Relaxed structures from a DFT study of these cases:
- tetrakis(ethylmethylamido)hafnium adsorbed on a full inhibitor layer of bis(dimethylamino)dimethylsilane (bound by SiMe2(NMe2)2 + H* → SiC4H12N* + C2H7N; 1.7 per nm²) on amorphous HfO2 with 6.7 OH per nm²
- the reaction Hf(NEtMe)4 → HfC12H32N4(H)* (in which the surface's O-H bond parts, with what it took from the surface in brackets; Hf(NEtMe)4 = tetrakis(ethylmethylamido)hafnium) at a full inhibitor layer of bis(dimethylamino)dimethylsilane (bound by SiMe2(NMe2)2 + H* → SiC4H12N* + C2H7N; 1.7 per nm²) on amorphous HfO2 with 6.7 OH per nm²
- the reaction O-H* + Hf(NEtMe)4 → O-Hf(NEtMe)3* + HNEtMe (Hf(NEtMe)4 = tetrakis(ethylmethylamido)hafnium) at a full inhibitor layer of bis(dimethylamino)dimethylsilane (bound by SiMe2(NMe2)2 + H* → SiC4H12N* + C2H7N; 1.7 per nm²) on amorphous HfO2 with 6.7 OH per nm²
- the reaction O-[C4H12NSi]* + Hf(NEtMe)4 → O-Hf(NEtMe)3* + [C4H12NSi]NEtMe (Hf(NEtMe)4 = tetrakis(ethylmethylamido)hafnium) at a full inhibitor layer of bis(dimethylamino)dimethylsilane (bound by SiMe2(NMe2)2 + H* → SiC4H12N* + C2H7N; 1.7 per nm²) on amorphous HfO2 with 6.7 OH per nm²
- tetrakis(ethylmethylamido)hafnium adsorbed on a full inhibitor layer of bis(dimethylamino)dimethylsilane (bound by SiMe2(NMe2)2 + H* → SiC4H12N* + C2H7N; 1.7 per nm²), less one molecule per cell, on amorphous HfO2 with 6.7 OH per nm²
- the reaction O-H* + Hf(NEtMe)4 → O-Hf(NEtMe)3* + HNEtMe (Hf(NEtMe)4 = tetrakis(ethylmethylamido)hafnium) at a full inhibitor layer of bis(dimethylamino)dimethylsilane (bound by SiMe2(NMe2)2 + H* → SiC4H12N* + C2H7N; 1.7 per nm²), less one molecule per cell, on amorphous HfO2 with 6.7 OH per nm²
- the reaction Hf(NEtMe)4 → HfC12H32N4(H)* (in which the surface's O-H bond parts, with what it took from the surface in brackets; Hf(NEtMe)4 = tetrakis(ethylmethylamido)hafnium) at a full inhibitor layer of bis(dimethylamino)dimethylsilane (bound by SiMe2(NMe2)2 + H* → SiC4H12N* + C2H7N; 1.7 per nm²), less one molecule per cell, on amorphous HfO2 with 6.7 OH per nm²
- the reaction O-[C4H12NSi]* + Hf(NEtMe)4 → O-Hf(NEtMe)3* + [C4H12NSi]NEtMe (Hf(NEtMe)4 = tetrakis(ethylmethylamido)hafnium) at a full inhibitor layer of bis(dimethylamino)dimethylsilane (bound by SiMe2(NMe2)2 + H* → SiC4H12N* + C2H7N; 1.7 per nm²), less one molecule per cell, on amorphous HfO2 with 6.7 OH per nm²

They can include metastable forms and reference structures, such as a clean host or a free molecule. Learned potentials proposed many of the starting structures, and made any amorphous part.

A slab (C20H68Hf29N6O63Si2), relaxed in r2SCAN+rVV10 with the first 49 atoms held:
188
Lattice="11.0452 0 0 -0.3012 10.8186 0 0 0 32.5" pbc="T T F"
H 3.936 6.808 6
O 4.147 7.473 6.655
H 0.503 1.544 7.021
H 2.618 3.776 7.005
O 1.034 0.885 7.479
O 1.971 3.436 7.627
H 6.892 8.544 7.691
O 1.544 9.102 7.87
O 9.528 8.735 8.066
Hf 3.057 7.979 8.209
H 4.377 10.627 8.22
O 2.018 6.307 8.3
O 4.565 9.685 8.312
O 6.901 8.257 8.61
Hf -0.088 9.996 8.559
O 10.165 4.413 8.75
Hf 2.333 1.742 8.914
O 4.261 1.958 8.916
Hf 1.026 4.792 8.981
H 6.879 6.044 8.958
O 9.872 0.572 9.287
O 6.962 5.309 9.578
O 7.571 2.533 9.751
Hf 8.725 8.243 9.782
O 1.72 0.124 9.932
Hf 5.617 9.168 10.042
O 1.548 3.061 10.13
Hf 8.717 4.309 10.109
O 3.958 7.954 10.117
Hf 5.618 2.347 10.356
O 9.403 6.454 10.389
O 10.53 9.066 10.431
O 5.564 0.263 10.567
Hf 8.797 1.012 10.78
O 7.66 9.826 10.836
O 0.983 5.385 10.872
O 5.046 4.194 10.951
O 6.887 7.56 10.973
O 9.74 2.813 11.216
Hf 6.206 5.764 11.69
O 1.466 8.172 11.661
Hf 0.733 10.249 11.7
Hf -0.152 6.857 11.828
Hf 0.517 3.438 11.92
O 7.726 4.499 11.956
O 4.279 2.079 12.061
O 6.846 1.814 12.203
Hf 3.387 7.977 12.179
O 5.192 9.052 12.168
O 9.966 0.172 12.263
O 0.996 1.486 12.348
O 4.177 6.119 12.342
Hf 5.163 0.301 12.637
O 10.288 5.038 12.595
O 2.788 10.188 12.557
Hf 7.382 8.692 12.746
Hf 4.041 3.971 12.812
O 9.407 8.101 12.797
O 2.077 3.961 13.145
O 6.75 6.888 13.467
O 6.703 10.459 13.487
Hf 7.487 3.144 13.591
O 5.805 4.299 13.612
O 0.454 9.91 13.729
O 0.386 6.871 13.91
Hf 10.792 1.064 13.99
O -0.061 3.153 14.208
O 3.019 8.122 14.243
O 8.867 1.741 14.278
O 4.461 0.087 14.537
Hf 10.24 5.152 14.581
Hf 10.159 8.604 14.747
O 8.292 4.709 14.83
Hf 2.258 10.091 14.757
H 5.764 4.94 14.925
O 7.935 8.76 14.858
O 6.543 1.879 15.016
O 3.876 2.819 14.978
Hf 7.91 0.151 15.139
O 1.566 1.223 15.082
Hf 1.873 3.324 15.112
O 3.215 5.231 15.054
Hf 7.467 6.69 15.377
Hf 1.927 6.806 15.357
O 9.624 10.524 15.394
O 9.5 6.842 15.622
O 0.757 5.029 15.823
O 5.848 5.398 15.844
O 0.998 8.635 15.852
Hf 4.891 1.427 16
O 6.59 0.07 16.761
O 3.115 10.778 16.764
Hf 4.174 4.817 16.853
O 6.888 7.518 17.106
O 2.442 3.552 17.186
O 2.908 6.579 17.181
H 6.208 10.036 17.21
O 5.079 2.953 17.414
H 1.725 4.071 17.575
H 0.151 10.164 17.607
H 6.264 7.036 17.662
H 4.822 8.883 17.7
H 2.9 7.338 17.815
H 8.304 3.222 18.017
H 7.695 4.881 17.993
H 0.778 1 18.118
H 5.731 3.085 18.173
Si 2.513 10.535 18.274
C 0.677 10.767 18.345
H 8.891 7.599 18.395
H 10.521 8.292 18.395
C 7.95 4.045 18.649
O 4.919 5.455 18.612
C 4.483 8.758 18.728
H 10.268 6.602 18.827
N 3.028 8.917 18.776
C 9.85 7.606 18.929
H 0.496 4.463 19.033
H 4.745 7.743 19.029
H 3.252 1.966 19.167
H 8.777 4.361 19.303
H 1.177 6.066 19.288
H 0.273 10.559 19.339
C 3.572 0.96 19.449
N 6.771 3.631 19.413
H 5.025 9.458 19.385
H 4.665 0.951 19.455
H 7.458 1.666 19.702
C 1.073 5.08 19.744
H 2.084 4.652 19.813
H 7.902 8.967 19.784
Si 5.706 4.942 19.936
H 7.276 6.845 19.854
C 2.508 8.471 20.066
H 1.421 8.572 20.091
H 9.262 10.028 20.098
H 0.663 2.432 20.239
H 2.761 7.417 20.228
C 7.07 2.506 20.291
N 9.66 7.971 20.334
H 3.228 0.765 20.47
C 8.764 9.11 20.456
C 6.649 6.384 20.62
H 6.167 2.174 20.802
H 10.102 2.767 20.891
H 4.021 3.364 20.886
H 2.92 9.037 20.915
N 0.437 5.152 21.046
H 5.949 7.148 20.973
H 7.824 2.752 21.052
C 0.112 2.665 21.152
C 4.552 4.257 21.224
H 3.806 5.019 21.465
H 7.297 6.124 21.457
H 0.218 1.81 21.824
C 0.641 3.932 21.82
Hf 10.583 6.853 21.775
H 0.049 9.879 21.781
C 8.252 9.328 21.869
H 7.593 10.199 21.901
H 1.715 3.793 22.023
H 5.079 4.012 22.15
H 8.853 4.484 22.235
H 7.692 8.458 22.216
H 1.669 10.06 22.459
H 9.065 9.51 22.576
C 0.68 9.605 22.628
H 0.159 4.054 22.794
N 0.778 8.165 22.769
H 2.388 5.923 22.998
C 8.692 4.942 23.217
N 9.35 6.232 23.289
H 7.603 5.029 23.362
H 0.266 10.082 23.532
H 2.716 8.333 23.554
C 1.759 7.835 23.787
C 1.998 6.344 23.927
H 9.062 4.227 23.966
H 1.071 5.818 24.171
H 9.475 7.967 24.415
C 8.99 6.988 24.476
H 7.902 7.176 24.484
H 2.716 6.142 24.723
H 1.439 8.247 24.76
H 10.458 6.136 25.826
C 9.383 6.326 25.794
H 8.865 5.377 25.943
H 9.126 6.974 26.634

A slab (C20H68Hf29N6O63Si2), relaxed in r2SCAN+rVV10 with the first 49 atoms held:
188
Lattice="11.0452 0 0 -0.3012 10.8186 0 0 0 32.5" pbc="T T F"
H 3.936 6.808 6
O 4.147 7.473 6.655
H 0.503 1.544 7.021
H 2.618 3.776 7.005
O 1.034 0.885 7.479
O 1.971 3.436 7.627
H 6.892 8.544 7.691
O 1.544 9.102 7.87
O 9.528 8.735 8.066
Hf 3.057 7.979 8.209
H 4.377 10.627 8.22
O 2.018 6.307 8.3
O 4.565 9.685 8.312
O 6.901 8.257 8.61
Hf -0.088 9.996 8.559
O 10.165 4.413 8.75
Hf 2.333 1.742 8.914
O 4.261 1.958 8.916
Hf 1.026 4.792 8.981
H 6.879 6.044 8.958
O 9.872 0.572 9.287
O 6.962 5.309 9.578
O 7.571 2.533 9.751
Hf 8.725 8.243 9.782
O 1.72 0.124 9.932
Hf 5.617 9.168 10.042
O 1.548 3.061 10.13
Hf 8.717 4.309 10.109
O 3.958 7.954 10.117
Hf 5.618 2.347 10.356
O 9.403 6.454 10.389
O 10.53 9.066 10.431
O 5.564 0.263 10.567
Hf 8.797 1.012 10.78
O 7.66 9.826 10.836
O 0.983 5.385 10.872
O 5.046 4.194 10.951
O 6.887 7.56 10.973
O 9.74 2.813 11.216
Hf 6.206 5.764 11.69
O 1.466 8.172 11.661
Hf 0.733 10.249 11.7
Hf -0.152 6.857 11.828
Hf 0.517 3.438 11.92
O 7.726 4.499 11.956
O 4.279 2.079 12.061
O 6.846 1.814 12.203
Hf 3.387 7.977 12.179
O 5.192 9.052 12.168
O 9.962 0.169 12.267
O 4.178 6.116 12.341
O 0.99 1.483 12.35
O 2.79 10.179 12.543
Hf 5.154 0.299 12.63
O 10.295 5.037 12.6
Hf 7.385 8.701 12.741
Hf 4.036 3.979 12.806
O 9.409 8.1 12.793
O 2.077 3.931 13.149
O 6.749 6.894 13.466
O 6.693 10.462 13.491
Hf 7.495 3.138 13.597
O 5.803 4.279 13.604
O 0.457 9.909 13.733
O 0.381 6.877 13.915
Hf 10.794 1.063 13.996
O -0.062 3.154 14.227
O 3.02 8.125 14.24
O 8.868 1.732 14.268
O 4.429 0.141 14.515
Hf 10.235 5.156 14.586
Hf 10.164 8.602 14.749
O 8.292 4.71 14.817
O 7.945 8.771 14.842
Hf 2.259 10.09 14.765
H 5.799 4.915 14.894
O 3.217 5.222 15.019
Hf 7.911 0.141 15.141
O 1.576 1.219 15.092
O 6.569 1.881 15.07
O 3.883 2.833 15.059
Hf 1.876 3.324 15.129
Hf 7.441 6.717 15.373
Hf 1.939 6.805 15.354
O 9.631 10.523 15.404
O 9.479 6.848 15.635
O 0.76 5.045 15.826
O 5.873 5.374 15.814
O 0.997 8.628 15.867
Hf 4.91 1.392 16.028
O 6.22 10.747 16.694
Hf 4.2 4.783 16.809
O 3.158 10.673 16.757
O 6.703 7.641 17.001
H 6.11 9.822 16.98
O 2.972 6.567 17.146
O 2.414 3.601 17.215
O 5.058 2.924 17.439
H 1.706 4.17 17.544
H 6.107 7.132 17.569
H 7.671 4.637 17.654
H 0.217 10.48 17.711
H 8.231 2.979 17.833
H 3.035 7.344 17.755
H 1.132 1.262 18.125
H 5.734 3.058 18.19
H 8.802 9.364 18.277
Si 2.621 10.459 18.299
C 1.16 0.205 18.407
C 7.957 3.883 18.39
O 5.048 5.509 18.498
H 0.709 8.313 18.745
H 9.075 0.239 18.801
H 8.844 4.233 18.935
N 2.758 8.782 18.855
H 7.366 10.01 19.052
C 8.457 10.044 19.062
H 5.098 0.531 19.156
H 4.84 8.856 19.212
H 3.815 1.734 19.255
N 6.831 3.604 19.283
H 0.753 0.111 19.417
C 4.039 0.675 19.392
C 1.552 8.175 19.422
H 7.606 6.765 19.505
H 1.709 7.099 19.553
H 7.535 1.682 19.749
H 4.047 7.376 19.734
C 3.931 8.461 19.671
Si 5.889 5.013 19.789
H 10.423 2.07 20.179
H 0.254 3.604 20.163
C 7.17 2.577 20.261
C 7.018 6.382 20.345
H 3.908 0.433 20.45
H 1.291 8.595 20.406
C 9.021 9.631 20.415
H 10.112 9.706 20.388
H 8.789 8.568 20.585
H 1.808 1.768 20.694
H 6.441 7.221 20.741
H 3.86 8.861 20.695
H 6.286 2.298 20.835
C -0.075 2.783 20.804
H 4.133 3.609 20.825
H 7.955 2.898 20.96
C 4.739 4.46 21.146
H 7.71 6.056 21.128
H 6.441 10.518 21.145
H 4.053 5.276 21.391
C 1.115 2.117 21.473
H 10.273 3.197 21.539
N 8.543 10.412 21.544
C 7.159 10.147 21.89
H 6.975 9.07 22.023
H 2.11 10.578 21.954
H 1.676 2.867 22.058
H 5.259 4.179 22.065
N 0.733 1.001 22.323
H -0.222 8.575 22.576
C 1.902 0.274 22.783
H 9.137 8.12 22.823
H 6.9 10.63 22.844
Hf 9.873 0.609 22.972
H 6.969 1.992 23.145
H 2.643 0.944 23.245
C 10.13 8.089 23.27
H 7.408 3.677 23.359
H 10.435 7.045 23.365
H 1.323 10.342 23.524
N 8.954 2.297 23.69
C 7.554 2.666 23.779
H 9.69 4.286 23.796
H 10.883 3.022 24.121
C 9.833 3.301 24.268
C 10.14 8.766 24.628
N 9.849 10.186 24.575
H 0.082 8.619 25.1
C 6.985 2.625 25.196
H 5.925 2.889 25.192
H 9.687 3.436 25.348
H 9.42 8.256 25.289
H 7.091 1.624 25.619
H 10.004 1.009 25.891
H 7.496 3.327 25.856
C 9.892 10.752 25.912
H -0.172 10.589 26.386
H 9.135 10.299 26.571

A slab (C20H68Hf29N6O63Si2), relaxed in r2SCAN+rVV10 with the first 49 atoms held:
188
Lattice="11.0452 0 0 -0.3012 10.8186 0 0 0 32.5" pbc="T T F"
H 3.936 6.808 6
O 4.147 7.473 6.655
H 0.503 1.544 7.021
H 2.618 3.776 7.005
O 1.034 0.885 7.479
O 1.971 3.436 7.627
H 6.892 8.544 7.691
O 1.544 9.102 7.87
O 9.528 8.735 8.066
Hf 3.057 7.979 8.209
H 4.377 10.627 8.22
O 2.018 6.307 8.3
O 4.565 9.685 8.312
O 6.901 8.257 8.61
Hf -0.088 9.996 8.559
O 10.165 4.413 8.75
Hf 2.333 1.742 8.914
O 4.261 1.958 8.916
Hf 1.026 4.792 8.981
H 6.879 6.044 8.958
O 9.872 0.572 9.287
O 6.962 5.309 9.578
O 7.571 2.533 9.751
Hf 8.725 8.243 9.782
O 1.72 0.124 9.932
Hf 5.617 9.168 10.042
O 1.548 3.061 10.13
Hf 8.717 4.309 10.109
O 3.958 7.954 10.117
Hf 5.618 2.347 10.356
O 9.403 6.454 10.389
O 10.53 9.066 10.431
O 5.564 0.263 10.567
Hf 8.797 1.012 10.78
O 7.66 9.826 10.836
O 0.983 5.385 10.872
O 5.046 4.194 10.951
O 6.887 7.56 10.973
O 9.74 2.813 11.216
Hf 6.206 5.764 11.69
O 1.466 8.172 11.661
Hf 0.733 10.249 11.7
Hf -0.152 6.857 11.828
Hf 0.517 3.438 11.92
O 7.726 4.499 11.956
O 4.279 2.079 12.061
O 6.846 1.814 12.203
Hf 3.387 7.977 12.179
O 5.192 9.052 12.168
O 9.967 0.173 12.262
O 4.181 6.119 12.344
O 0.996 1.488 12.351
O 2.786 10.184 12.547
Hf 5.159 0.3 12.63
O 10.289 5.038 12.598
Hf 7.383 8.696 12.744
Hf 4.041 3.968 12.82
O 9.408 8.103 12.792
O 2.076 3.964 13.146
O 6.752 6.891 13.473
O 6.703 10.464 13.48
Hf 7.49 3.148 13.595
O 5.806 4.296 13.621
O 0.454 9.911 13.73
O 0.384 6.875 13.912
Hf 10.793 1.067 13.992
O -0.057 3.158 14.22
O 3.02 8.119 14.238
O 8.868 1.744 14.268
O 4.452 0.087 14.522
Hf 10.239 5.158 14.583
Hf 10.159 8.605 14.744
O 8.293 4.713 14.829
O 7.94 8.769 14.845
Hf 2.257 10.083 14.755
H 5.786 4.921 14.948
O 6.557 1.883 15.049
O 3.871 2.797 14.961
Hf 7.91 0.151 15.131
O 1.566 1.222 15.09
Hf 1.879 3.324 15.116
O 3.224 5.22 15.057
Hf 7.451 6.709 15.383
Hf 1.939 6.805 15.36
O 9.626 10.527 15.393
O 9.485 6.85 15.625
O 0.76 5.046 15.825
O 5.868 5.38 15.865
O 1.002 8.627 15.853
Hf 4.888 1.404 15.994
O 6.239 10.777 16.703
O 3.116 10.728 16.753
Hf 4.179 4.824 16.865
O 6.786 7.631 17.044
H 6.143 9.848 16.979
O 2.42 3.597 17.2
O 2.975 6.617 17.162
O 5.002 2.92 17.416
H 1.692 4.14 17.531
H 0.641 0.593 17.629
H 6.211 7.144 17.647
H 3.036 7.402 17.776
H 7.464 4.427 17.945
H 0.135 9.694 17.935
H 8.011 2.768 18.196
H 9.788 5.584 18.229
H -0.017 6.827 18.207
Si 2.49 10.463 18.249
H 5.538 2.982 18.279
C 0.639 10.593 18.291
O 4.94 5.449 18.627
H 5.059 9.365 18.559
C 7.695 3.683 18.712
H 10.849 3.681 18.671
C 10.187 6.432 18.8
H 9.403 7.193 18.814
N 3.022 8.871 18.816
H 3.144 1.921 19.116
H 0.597 0.012 19.301
H 8.532 4.046 19.319
H 4.76 7.802 19.325
C 4.417 8.839 19.264
C 3.485 0.928 19.415
H 4.577 0.943 19.429
N 6.505 3.416 19.524
H 1.457 5.427 19.515
H 1.153 8.161 19.477
H 1.086 3.012 19.677
C 0.216 3.673 19.683
C 2.168 8.282 19.848
H 6.969 1.403 19.916
H 8.527 9.357 19.871
Si 5.595 4.862 19.989
H 7.456 6.488 19.977
C 0.619 5.074 20.143
N 10.594 6.066 20.144
H 2.545 7.289 20.114
H 10.212 8.967 20.217
H 10.509 3.242 20.346
H 4.545 9.304 20.254
H 3.142 0.733 20.437
C 6.739 2.325 20.465
C 6.728 6.142 20.715
C 9.284 9.344 20.672
H 3.666 3.538 20.822
H 2.14 8.878 20.771
H 9.483 10.387 20.965
H 5.85 2.146 21.069
H 7.582 2.526 21.138
H 6.162 7.015 21.05
C 4.283 4.355 21.207
H 1.026 4.988 21.161
H 3.627 5.211 21.386
H 7.276 5.758 21.579
H 8.956 4.198 21.731
N 8.889 8.528 21.804
H 6.857 9.041 21.763
Hf 10.197 6.987 21.942
H 4.696 4.05 22.171
C 7.713 9.045 22.46
H 2.842 7.371 22.591
H 7.877 10.106 22.719
C 9.078 4.222 22.815
N 0.798 7.817 22.85
H 1.895 9.632 22.815
H 0.13 9.804 22.762
H 1.793 5.992 22.912
H 9.726 3.377 23.089
N 9.613 5.505 23.22
C 1.975 7.037 23.191
C 0.944 9.219 23.194
H 8.09 4.033 23.268
H 7.19 7.217 23.49
C 7.361 8.271 23.715
H 6.458 8.675 24.177
H 0.933 9.394 24.278
H 8.171 8.331 24.445
C 9.683 5.659 24.666
C 2.369 7.082 24.666
H 0.54 4.65 24.912
H 3.179 6.376 24.86
H 10.045 6.67 24.883
H 2.719 8.073 24.957
H 8.672 5.592 25.101
H 10.191 3.635 25.302
H 1.523 6.819 25.304
C 10.59 4.648 25.364
H 10.694 4.897 26.422

A slab (C8H36Hf28N2O63Si2), relaxed in r2SCAN+rVV10 with the first 49 atoms held:
139
Lattice="11.0452 0 0 -0.3012 10.8186 0 0 0 30" pbc="T T F"
H 3.936 6.808 6
O 4.147 7.473 6.655
H 0.503 1.544 7.021
H 2.618 3.776 7.005
O 1.034 0.885 7.479
O 1.971 3.436 7.627
H 6.892 8.544 7.691
O 1.544 9.102 7.87
O 9.528 8.735 8.066
Hf 3.057 7.979 8.209
H 4.377 10.627 8.22
O 2.018 6.307 8.3
O 4.565 9.685 8.312
O 6.901 8.257 8.61
Hf -0.088 9.996 8.559
O 10.165 4.413 8.75
Hf 2.333 1.742 8.914
O 4.261 1.958 8.916
Hf 1.026 4.792 8.981
H 6.879 6.044 8.958
O 9.872 0.572 9.287
O 6.962 5.309 9.578
O 7.571 2.533 9.751
Hf 8.725 8.243 9.782
O 1.72 0.124 9.932
Hf 5.617 9.168 10.042
O 1.548 3.061 10.13
Hf 8.717 4.309 10.109
O 3.958 7.954 10.117
Hf 5.618 2.347 10.356
O 9.403 6.454 10.389
O 10.53 9.066 10.431
O 5.564 0.263 10.567
Hf 8.797 1.012 10.78
O 7.66 9.826 10.836
O 0.983 5.385 10.872
O 5.046 4.194 10.951
O 6.887 7.56 10.973
O 9.74 2.813 11.216
Hf 6.206 5.764 11.69
O 1.466 8.172 11.661
Hf 0.733 10.249 11.7
Hf -0.152 6.857 11.828
Hf 0.517 3.438 11.92
O 7.726 4.499 11.956
O 4.279 2.079 12.061
O 6.846 1.814 12.203
Hf 3.387 7.977 12.179
O 5.192 9.052 12.168
O 9.966 0.171 12.264
O 4.178 6.117 12.342
O 0.994 1.487 12.35
O 2.79 10.184 12.548
Hf 5.15 0.298 12.633
O 10.292 5.038 12.598
Hf 7.383 8.702 12.74
Hf 4.038 3.972 12.812
O 9.41 8.103 12.789
O 2.076 3.955 13.152
O 6.747 6.896 13.465
O 6.694 10.464 13.484
Hf 7.489 3.142 13.598
O 5.803 4.288 13.611
O 0.456 9.911 13.731
O 0.384 6.875 13.914
Hf 10.793 1.066 13.994
O -0.058 3.156 14.223
O 3.02 8.12 14.239
O 8.866 1.739 14.269
O 4.443 0.102 14.532
Hf 10.237 5.157 14.584
Hf 10.16 8.603 14.742
O 8.292 4.711 14.817
O 7.946 8.773 14.834
Hf 2.255 10.084 14.765
H 5.79 4.917 14.917
O 3.876 2.803 15
Hf 7.907 0.146 15.135
O 1.567 1.221 15.093
O 6.558 1.883 15.063
Hf 1.881 3.324 15.124
O 3.23 5.222 15.052
Hf 7.442 6.719 15.37
Hf 1.94 6.802 15.359
O 9.627 10.525 15.393
O 9.478 6.849 15.625
O 0.762 5.046 15.824
O 5.872 5.377 15.834
O 1.003 8.625 15.854
Hf 4.893 1.398 16.018
O 6.233 10.762 16.703
O 3.11 10.715 16.775
Hf 4.198 4.822 16.853
O 6.715 7.667 16.985
H 6.136 9.831 16.974
O 2.427 3.606 17.209
O 2.963 6.593 17.171
O 5.033 2.932 17.436
H 1.705 4.161 17.534
H 7.644 4.561 17.574
H 6.139 7.168 17.58
H 0.664 0.745 17.762
H 8.172 2.896 17.752
H 3.007 7.383 17.775
H 0.118 9.825 17.822
H 5.711 3.048 18.183
C 7.948 3.813 18.308
Si 2.474 10.463 18.274
C 0.629 10.655 18.308
O 5.086 5.522 18.534
H 4.982 9.253 18.65
H 8.868 4.15 18.803
N 2.92 8.841 18.84
H 3.201 1.9 19.18
N 6.859 3.574 19.257
C 4.297 8.751 19.335
H 0.267 10.751 19.334
C 3.535 0.893 19.442
H 4.628 0.892 19.42
H 4.599 7.702 19.396
H 0.988 8.198 19.398
H 7.784 6.708 19.466
H 7.533 1.637 19.704
Si 5.981 5.02 19.79
C 2.004 8.206 19.791
H 2.312 7.167 19.955
C 7.22 2.546 20.228
C 7.186 6.346 20.306
H 4.414 9.206 20.329
H 3.225 0.685 20.471
H 6.663 7.208 20.728
H 2 8.706 20.772
H 6.365 2.299 20.856
H 8.05 2.858 20.879
H 4.264 3.651 20.935
H 7.871 5.971 21.073
C 4.886 4.509 21.206
H 4.216 5.335 21.458
H 5.445 4.254 22.108

A slab (C8H36Hf28N2O63Si2), relaxed in r2SCAN+rVV10 with the first 49 atoms held:
139
Lattice="11.0452 0 0 -0.3012 10.8186 0 0 0 30" pbc="T T F"
H 3.936 6.808 6
O 4.147 7.473 6.655
H 0.503 1.544 7.021
H 2.618 3.776 7.005
O 1.034 0.885 7.479
O 1.971 3.436 7.627
H 6.892 8.544 7.691
O 1.544 9.102 7.87
O 9.528 8.735 8.066
Hf 3.057 7.979 8.209
H 4.377 10.627 8.22
O 2.018 6.307 8.3
O 4.565 9.685 8.312
O 6.901 8.257 8.61
Hf -0.088 9.996 8.559
O 10.165 4.413 8.75
Hf 2.333 1.742 8.914
O 4.261 1.958 8.916
Hf 1.026 4.792 8.981
H 6.879 6.044 8.958
O 9.872 0.572 9.287
O 6.962 5.309 9.578
O 7.571 2.533 9.751
Hf 8.725 8.243 9.782
O 1.72 0.124 9.932
Hf 5.617 9.168 10.042
O 1.548 3.061 10.13
Hf 8.717 4.309 10.109
O 3.958 7.954 10.117
Hf 5.618 2.347 10.356
O 9.403 6.454 10.389
O 10.53 9.066 10.431
O 5.564 0.263 10.567
Hf 8.797 1.012 10.78
O 7.66 9.826 10.836
O 0.983 5.385 10.872
O 5.046 4.194 10.951
O 6.887 7.56 10.973
O 9.74 2.813 11.216
Hf 6.206 5.764 11.69
O 1.466 8.172 11.661
Hf 0.733 10.249 11.7
Hf -0.152 6.857 11.828
Hf 0.517 3.438 11.92
O 7.726 4.499 11.956
O 4.279 2.079 12.061
O 6.846 1.814 12.203
Hf 3.387 7.977 12.179
O 5.192 9.052 12.168
O 9.967 0.173 12.264
O 4.179 6.118 12.343
O 0.995 1.488 12.352
O 2.789 10.185 12.548
Hf 5.152 0.298 12.632
O 10.292 5.039 12.599
Hf 7.384 8.702 12.739
Hf 4.039 3.968 12.815
O 9.409 8.102 12.79
O 2.075 3.965 13.15
O 6.75 6.896 13.465
O 6.696 10.465 13.483
Hf 7.491 3.145 13.594
O 5.805 4.292 13.611
O 0.457 9.911 13.732
O 0.385 6.877 13.915
Hf 10.794 1.067 13.996
O -0.056 3.157 14.224
O 3.019 8.122 14.239
O 8.868 1.741 14.271
O 4.448 0.094 14.53
Hf 10.239 5.158 14.585
Hf 10.16 8.603 14.743
O 8.293 4.713 14.817
O 7.945 8.773 14.835
Hf 2.256 10.086 14.764
H 5.786 4.923 14.916
O 3.872 2.797 14.969
Hf 7.907 0.148 15.134
O 1.567 1.222 15.094
O 6.558 1.886 15.058
Hf 1.884 3.325 15.121
O 3.231 5.225 15.059
Hf 7.443 6.72 15.37
Hf 1.94 6.805 15.362
O 9.626 10.525 15.395
O 9.48 6.85 15.628
O 0.763 5.047 15.826
O 5.869 5.383 15.834
O 1.003 8.628 15.858
Hf 4.89 1.407 16.005
O 6.236 10.776 16.707
O 3.115 10.729 16.773
Hf 4.197 4.839 16.861
O 6.722 7.663 16.993
H 6.133 9.849 16.987
O 2.436 3.606 17.206
O 2.969 6.608 17.174
O 5.034 2.943 17.418
H 1.71 4.16 17.527
H 8.161 2.984 17.616
H 7.668 4.669 17.581
H 6.142 7.169 17.587
H 3.009 7.404 17.772
H 0.113 9.948 17.761
H 0.719 0.859 17.858
H 5.734 3.066 18.144
C 7.97 3.86 18.247
Si 2.487 10.48 18.274
C 0.648 10.714 18.321
O 5.089 5.517 18.549
H 8.907 4.142 18.745
H 4.98 9.229 18.706
N 2.907 8.848 18.834
H 3.248 1.902 19.198
N 6.898 3.578 19.202
H 0.958 8.2 19.298
H 0.277 10.733 19.349
C 3.573 0.889 19.448
H 4.665 0.875 19.421
H 7.74 6.733 19.444
H 4.554 7.685 19.441
C 4.267 8.738 19.371
H 7.498 1.591 19.514
C 1.951 8.214 19.745
Si 6.005 4.994 19.783
H 2.255 7.178 19.929
C 7.26 2.487 20.099
C 7.194 6.331 20.302
H 4.361 9.193 20.368
H 3.264 0.672 20.476
H 8.14 2.726 20.713
H 1.893 8.721 20.721
H 6.43 2.247 20.762
H 6.665 7.165 20.769
H 4.315 3.582 20.915
H 7.923 5.956 21.025
C 4.936 4.435 21.2
H 4.266 5.251 21.485
H 5.513 4.159 22.085
